Relaxed structures from a DFT study of interstitial Pt in Si3N4 (P63/m)

They can include metastable forms and reference structures, such as a clean host or a free molecule. Learned potentials proposed many of the starting structures, and made any amorphous part.

A periodic cell (N96PtSi72), relaxed in HSE06:
169
Lattice="0 -13.173 0 11.4082 -6.5865 0 -3.8027 6.5865 11.6245" pbc="T T T"
N 8.626 -15.35 0.72
Si 5.395 -14.694 0.721
Si 10.028 -14.327 0.721
N 5.21 -12.969 0.72
N 1.373 -11.203 0.719
N 8.98 -11.201 0.72
Si -0.212 -10.497 0.715
Si 7.394 -10.498 0.721
N 0 -8.782 0.722
N 4.822 -8.762 0.727
N 7.605 -8.783 0.722
Si 1.591 -8.108 0.729
Si 9.197 -8.109 0.715
Si 6.226 -7.742 0.729
N 1.409 -6.382 0.727
N 9.015 -6.383 0.719
N 5.177 -4.616 0.727
Si 3.592 -3.911 0.729
N 1.021 -2.174 0.719
N 3.804 -2.196 0.722
Si 2.424 -1.154 0.715
N 10.388 -17.581 2.166
Si 7.819 -15.848 2.173
N 6.233 -15.146 2.171
N 2.398 -13.379 2.166
N 10 -13.376 2.171
Si 5.183 -12.021 2.173
Si 2.207 -11.655 2.17
Si 9.815 -11.651 2.173
N 3.8 -10.98 2.177
N 6.584 -10.999 2.171
Si 4.013 -9.263 2.178
N 2.429 -8.558 2.179
N 10.031 -8.56 2.166
N 6.197 -6.791 2.179
Si 1.38 -5.43 2.178
Si 8.99 -5.435 2.17
Si 6.016 -5.067 2.178
N 0 -4.388 2.177
N 2.783 -4.412 2.179
N 7.609 -4.393 2.177
Si 0.212 -2.671 2.17
N 8.62 -15.34 3.624
Si 5.4 -14.695 3.626
Si 10.026 -14.322 3.626
N 5.222 -12.969 3.624
N 1.364 -11.207 3.624
N 8.974 -11.211 3.624
Si -0.217 -10.478 3.613
Si 7.39 -10.503 3.626
N 0.004 -8.769 3.615
N 4.815 -8.757 3.631
N 7.592 -8.786 3.616
Si 1.595 -8.103 3.629
Si 9.183 -8.122 3.614
Si 6.22 -7.741 3.629
N 1.418 -6.378 3.631
N 9.023 -6.389 3.624
N 5.176 -4.625 3.631
Si 3.594 -3.917 3.629
N 1.022 -2.164 3.624
N 3.813 -2.206 3.616
Si 2.443 -1.16 3.614
Si 5.182 -12.021 5.079
Si 2.219 -11.663 5.06
N 3.802 -10.973 5.081
N 6.583 -10.995 5.08
Si 4.013 -9.258 5.084
N 2.424 -8.563 5.085
N -1.404 -6.791 5.08
N 6.204 -6.793 5.085
Si 1.384 -5.433 5.083
Si 8.991 -5.42 5.06
Si -1.593 -5.064 5.079
Si 6.012 -5.069 5.083
N 0.005 -4.394 5.081
N 2.781 -4.404 5.085
N 7.601 -4.394 5.081
Si 0.199 -2.677 5.06
Si 7.819 -2.675 5.079
N -1.423 -2.061 5.051
N 6.23 -1.976 5.08
N 2.496 -0.203 5.051
N -1.073 2.263 5.05
N 8.619 -15.341 6.532
N 5.221 -12.968 6.532
N 1.364 -11.236 6.535
N 8.976 -11.211 6.532
Si -0.247 -10.509 6.534
Si 7.395 -10.496 6.532
N 0.001 -8.789 6.534
N 4.821 -8.758 6.535
N 7.611 -8.779 6.534
Si 1.586 -8.109 6.535
Si 9.224 -8.133 6.534
Si -1.378 -7.743 6.532
Si 6.229 -7.746 6.536
N 1.414 -6.383 6.535
N 9.049 -6.374 6.534
N 5.174 -4.62 6.535
Si 3.593 -3.906 6.535
N 3.797 -2.193 6.534
N 0.996 -2.15 6.534
Si 5.393 -1.522 6.532
Si 2.432 -1.119 6.534
Pt -0.001 0.001 6.535
Si 5.182 -12.021 7.985
N 3.802 -10.972 7.987
N 6.583 -10.994 7.984
Si 4.013 -9.258 7.987
N 2.424 -8.563 7.986
N -1.404 -6.791 7.984
N 6.204 -6.793 7.987
Si 1.385 -5.433 7.987
Si -1.593 -5.064 7.985
Si 6.011 -5.069 7.987
N 0.005 -4.394 7.987
N 2.781 -4.404 7.986
N 7.601 -4.394 7.987
Si 0.199 -2.677 8.009
Si 7.819 -2.675 7.985
N -1.423 -2.061 8.018
N 6.23 -1.976 7.984
N 2.495 -0.203 8.018
Si -2.417 1.166 8.009
Si 2.219 1.51 8.009
N -1.073 2.263 8.018
Si 7.39 -10.502 9.438
N 4.815 -8.757 9.44
Si 1.596 -8.103 9.442
Si -1.382 -7.736 9.438
Si 6.219 -7.74 9.442
N 1.418 -6.379 9.44
N -2.434 -4.624 9.44
N 5.176 -4.625 9.44
Si 3.594 -3.917 9.442
N 1.021 -2.164 9.445
Si 5.4 -1.522 9.438
N -2.385 0.197 9.445
N 5.222 0.204 9.44
N 1.364 1.966 9.445
N -2.787 4.42 9.44
N 0.005 -8.769 9.452
N 7.592 -8.785 9.452
N 3.812 -2.206 9.452
Si -2.226 -1.535 9.455
Si 2.442 -1.16 9.455
Si -0.216 2.695 9.455
Si 5.183 -12.02 10.891
N 3.8 -10.98 10.891
N 6.583 -10.998 10.891
Si 4.013 -9.263 10.893
N 2.429 -8.558 10.894
N -1.407 -6.789 10.891
N 6.197 -6.791 10.894
Si 1.38 -5.431 10.893
Si -1.593 -5.065 10.891
Si 6.015 -5.066 10.893
N 0 -4.388 10.891
N 2.783 -4.412 10.894
N 7.608 -4.393 10.891
Si 0.211 -2.671 10.899
Si 7.819 -2.675 10.891
N -1.377 -1.973 10.903
N 6.233 -1.974 10.891
N 2.397 -0.206 10.903
Si -2.419 1.153 10.899
Si 2.208 1.518 10.899
N -1.02 2.179 10.903

A periodic cell (N96PtSi72), relaxed in HSE06:
169
Lattice="0 -13.173 0 11.4082 -6.5865 0 -3.8027 6.5865 11.6245" pbc="T T T"
N 8.621 -15.34 0.726
Si 5.401 -14.696 0.724
Si 10.027 -14.323 0.724
N 5.222 -12.97 0.726
N 1.365 -11.207 0.731
N 8.975 -11.211 0.726
Si -0.216 -10.479 0.741
Si 7.391 -10.503 0.724
N 0.005 -8.769 0.738
N 4.816 -8.757 0.726
N 7.593 -8.786 0.738
Si 1.596 -8.103 0.729
Si 9.183 -8.123 0.741
Si 6.22 -7.741 0.729
N 1.419 -6.379 0.726
N 9.024 -6.39 0.731
N 5.177 -4.626 0.726
Si 3.594 -3.918 0.729
N 1.022 -2.165 0.731
N 3.813 -2.207 0.738
Si 2.443 -1.161 0.741
N 10.389 -17.582 2.189
Si 7.819 -15.848 2.177
N 6.234 -15.147 2.177
N 2.398 -13.38 2.189
N 10.002 -13.376 2.177
Si 5.184 -12.021 2.177
Si 2.209 -11.655 2.185
Si 9.816 -11.652 2.177
N 3.801 -10.98 2.177
N 6.584 -10.999 2.177
Si 4.014 -9.263 2.179
N 2.43 -8.558 2.18
N 10.032 -8.56 2.189
N 6.197 -6.791 2.18
Si 1.381 -5.432 2.179
Si 8.99 -5.435 2.185
Si 6.016 -5.067 2.179
N 0.001 -4.389 2.177
N 2.784 -4.413 2.18
N 7.609 -4.393 2.177
Si 0.212 -2.672 2.185
N 8.627 -15.348 3.629
Si 5.395 -14.696 3.626
Si 10.03 -14.328 3.626
N 5.213 -12.971 3.629
N 1.375 -11.204 3.638
N 8.979 -11.203 3.629
Si -0.21 -10.498 3.64
Si 7.394 -10.498 3.626
N 0.001 -8.783 3.632
N 4.824 -8.764 3.63
N 7.606 -8.782 3.632
Si 1.593 -8.108 3.632
Si 9.197 -8.108 3.64
Si 6.226 -7.742 3.632
N 1.408 -6.383 3.63
N 9.015 -6.382 3.638
N 5.178 -4.615 3.63
Si 3.592 -3.912 3.632
N 1.02 -2.176 3.638
N 3.803 -2.197 3.632
Si 2.424 -1.156 3.64
Si 5.188 -12.022 5.081
Si 2.214 -11.654 5.089
N 3.807 -10.98 5.088
N 6.586 -10.995 5.077
Si 4.017 -9.262 5.084
N 2.431 -8.56 5.082
N -1.404 -6.793 5.077
N 6.198 -6.79 5.082
Si 1.381 -5.435 5.083
Si 8.986 -5.431 5.089
Si -1.595 -5.069 5.081
Si 6.013 -5.066 5.084
N -0.002 -4.394 5.088
N 2.782 -4.413 5.082
N 7.606 -4.389 5.088
Si 0.211 -2.677 5.089
Si 7.818 -2.672 5.081
N -1.373 -1.972 5.089
N 6.229 -1.974 5.077
N 2.395 -0.205 5.089
N -1.019 2.174 5.089
N 8.628 -15.338 6.535
N 5.221 -12.977 6.535
N 1.374 -11.212 6.541
N 8.97 -11.207 6.535
Si -0.208 -10.504 6.54
Si 7.389 -10.479 6.524
N 0.011 -8.793 6.526
N 4.818 -8.754 6.535
N 7.61 -8.769 6.526
Si 1.598 -8.109 6.536
Si 9.201 -8.103 6.54
Si -1.359 -7.747 6.524
Si 6.224 -7.736 6.536
N 1.42 -6.383 6.535
N 9.024 -6.379 6.541
N 5.172 -4.625 6.535
Si 3.588 -3.917 6.536
N 1.013 -2.171 6.541
N 3.79 -2.2 6.526
Si 5.381 -1.536 6.524
Si 2.418 -1.155 6.54
Si 5.189 -12.008 7.971
N 3.799 -10.982 7.992
N 6.533 -10.911 7.961
Si 4.017 -9.262 7.99
N 2.428 -8.563 7.99
N -1.306 -6.79 7.961
N 6.202 -6.791 7.991
Si 1.38 -5.435 7.99
Si -1.583 -5.077 7.971
Si 6.013 -5.065 7.99
N 0 -4.387 7.992
N 2.781 -4.409 7.99
N 7.611 -4.394 7.992
Si 0.211 -2.672 7.994
Si 7.805 -2.678 7.971
N 6.183 -2.061 7.961
N -1.379 -1.977 7.995
N 2.402 -0.208 7.995
Si -2.418 1.153 7.994
Si 2.209 1.517 7.994
N -1.021 2.182 7.995
Pt 7.605 -13.173 9.445
Si 7.359 -10.509 9.445
N -0.005 -8.78 9.445
N 4.817 -8.755 9.443
N 7.607 -8.789 9.445
Si 1.591 -8.109 9.443
Si -1.37 -7.706 9.445
Si 6.228 -7.743 9.443
N 1.419 -6.382 9.443
N -2.438 -4.65 9.445
N 5.174 -4.625 9.443
Si 3.593 -3.91 9.443
N 1.019 -2.172 9.446
N 3.809 -2.193 9.445
Si -2.216 -1.523 9.446
Si 5.422 -1.547 9.445
Si 2.427 -1.16 9.446
N -2.388 0.203 9.446
N 5.247 0.211 9.445
N 1.372 1.966 9.446
Si -0.209 2.68 9.446
N -2.806 4.436 9.445
Si 5.189 -12.007 10.92
N 3.799 -10.982 10.898
N 6.533 -10.911 10.929
Si 4.017 -9.262 10.896
N 2.428 -8.563 10.895
N -1.306 -6.79 10.929
N 6.202 -6.791 10.895
Si 1.38 -5.435 10.896
Si -1.583 -5.077 10.92
Si 6.014 -5.065 10.896
N 0 -4.386 10.898
N 2.781 -4.408 10.895
N 7.611 -4.394 10.898
Si 0.211 -2.672 10.898
Si 7.805 -2.678 10.92
N 6.183 -2.061 10.929
N -1.379 -1.977 10.897
N 2.402 -0.208 10.897
Si -2.417 1.153 10.898
Si 2.209 1.517 10.898
N -1.021 2.182 10.897

A periodic cell (N96PtSi72, charge -1, net moment 1 μB), relaxed in HSE06:
169
Lattice="0 -13.173 0 11.4082 -6.5865 0 -3.8027 6.5865 11.6245" pbc="T T T"
N 8.628 -15.349 0.726
Si 5.394 -14.697 0.726
Si 10.031 -14.328 0.726
N 5.212 -12.971 0.726
N 1.374 -11.205 0.724
N 8.98 -11.202 0.726
Si -0.211 -10.499 0.721
Si 7.393 -10.497 0.726
N 0.002 -8.783 0.726
N 4.824 -8.764 0.728
N 7.606 -8.782 0.726
Si 1.594 -8.109 0.73
Si 9.198 -8.109 0.721
Si 6.226 -7.741 0.73
N 1.409 -6.384 0.728
N 9.017 -6.383 0.724
N 5.178 -4.616 0.728
Si 3.591 -3.914 0.73
N 1.02 -2.175 0.724
N 3.803 -2.198 0.726
Si 2.424 -1.155 0.721
N 10.39 -17.584 2.17
Si 7.817 -15.847 2.179
N 6.23 -15.149 2.176
N 2.396 -13.38 2.17
N 10.004 -13.378 2.176
Si 5.186 -12.02 2.179
Si 2.207 -11.654 2.179
Si 9.816 -11.655 2.179
N 3.802 -10.981 2.178
N 6.584 -10.995 2.176
Si 4.017 -9.265 2.181
N 2.433 -8.56 2.178
N 10.034 -8.559 2.17
N 6.197 -6.789 2.178
Si 1.378 -5.433 2.181
Si 8.99 -5.437 2.179
Si 6.016 -5.065 2.181
N -0.001 -4.389 2.178
N 2.781 -4.415 2.178
N 7.609 -4.392 2.178
Si 0.214 -2.672 2.179
N 8.612 -15.331 3.628
Si 5.396 -14.695 3.632
Si 10.028 -14.328 3.632
N 5.236 -12.967 3.628
N 1.37 -11.196 3.631
N 8.971 -11.225 3.628
Si -0.219 -10.482 3.624
Si 7.395 -10.5 3.632
N 0.007 -8.773 3.614
N 4.821 -8.753 3.628
N 7.594 -8.783 3.614
Si 1.6 -8.109 3.632
Si 9.188 -8.124 3.624
Si 6.222 -7.735 3.633
N 1.419 -6.386 3.628
N 9.011 -6.391 3.631
N 5.17 -4.624 3.628
Si 3.588 -3.919 3.632
N 1.029 -2.176 3.631
N 3.81 -2.207 3.614
Si 2.442 -1.157 3.624
N -1.416 -2.084 5.043
N 2.514 -0.187 5.043
N -1.095 2.268 5.043
Si 5.199 -12.015 5.085
Si 2.238 -11.643 5.071
N 3.829 -10.965 5.069
N 6.597 -10.985 5.088
Si 4.028 -9.251 5.089
N 2.438 -8.555 5.083
N -1.401 -6.808 5.088
N 6.19 -6.787 5.083
Si 1.385 -5.45 5.089
Si 8.964 -5.415 5.071
Si -1.594 -5.083 5.085
Si 5.998 -5.062 5.089
N 0 -4.421 5.069
N 2.783 -4.421 5.083
N 7.581 -4.377 5.069
Si 0.208 -2.704 5.071
Si 7.806 -2.665 5.085
N 6.215 -1.97 5.088
N 8.603 -15.335 6.538
N 5.237 -12.957 6.537
N 8.979 -11.23 6.538
N 1.478 -11.094 6.538
Si 7.418 -10.473 6.537
N -0.006 -8.836 6.538
N 4.846 -8.753 6.539
N 7.655 -8.763 6.538
Si 1.575 -8.146 6.539
Si -1.368 -7.775 6.537
Si 6.268 -7.738 6.539
N 1.407 -6.407 6.539
N 8.869 -6.348 6.538
N 5.158 -4.603 6.539
Si 3.568 -3.878 6.539
N 1.063 -2.32 6.538
N 3.761 -2.165 6.538
Si -2.111 -1.48 6.538
Si 5.361 -1.515 6.537
Si 2.338 -1.091 6.538
Pt 0.001 0 6.538
Si -0.224 2.568 6.538
Si 5.199 -12.015 7.99
N 3.829 -10.964 8.008
N 6.598 -10.985 7.986
Si 4.028 -9.251 7.989
N 2.437 -8.555 7.996
N -1.401 -6.809 7.986
N 6.19 -6.787 7.996
Si 1.385 -5.451 7.989
Si -1.594 -5.083 7.99
Si 5.998 -5.062 7.989
N 0.001 -4.421 8.008
N 2.783 -4.421 7.996
N 7.581 -4.377 8.008
Si 0.208 -2.704 8.005
Si 7.806 -2.665 7.99
N -1.416 -2.084 8.033
N 6.215 -1.97 7.986
N 2.514 -0.186 8.033
Si -2.444 1.171 8.005
Si 2.239 1.53 8.005
N -1.095 2.268 8.033
Si 7.395 -10.499 9.442
Si 1.6 -8.109 9.447
Si -1.38 -7.743 9.442
Si 6.223 -7.735 9.447
N -2.436 -4.638 9.447
Si 3.588 -3.919 9.447
N 1.029 -2.176 9.446
Si 5.395 -1.521 9.442
N -2.398 0.196 9.446
N 5.235 0.206 9.447
N 1.37 1.977 9.446
N -2.796 4.428 9.447
N 0.007 -8.773 9.462
N 4.821 -8.752 9.45
N 7.594 -8.783 9.462
N 1.42 -6.386 9.45
N 5.17 -4.625 9.45
N 3.809 -2.207 9.462
Si -2.22 -1.537 9.452
Si 2.442 -1.156 9.452
Si -0.219 2.69 9.452
Si 5.186 -12.019 10.896
N 3.802 -10.98 10.899
N 6.585 -10.995 10.896
Si 4.017 -9.264 10.898
N 2.432 -8.56 10.902
N -1.403 -6.792 10.896
N 6.198 -6.789 10.902
Si 1.379 -5.434 10.898
Si -1.592 -5.069 10.896
Si 6.015 -5.065 10.898
N 0 -4.39 10.899
N 2.781 -4.414 10.902
N 7.608 -4.392 10.899
Si 0.215 -2.672 10.897
Si 7.816 -2.674 10.896
N -1.373 -1.972 10.906
N 6.23 -1.976 10.896
N 2.394 -0.206 10.906
Si -2.42 1.15 10.897
Si 2.208 1.52 10.897
N -1.019 2.174 10.906
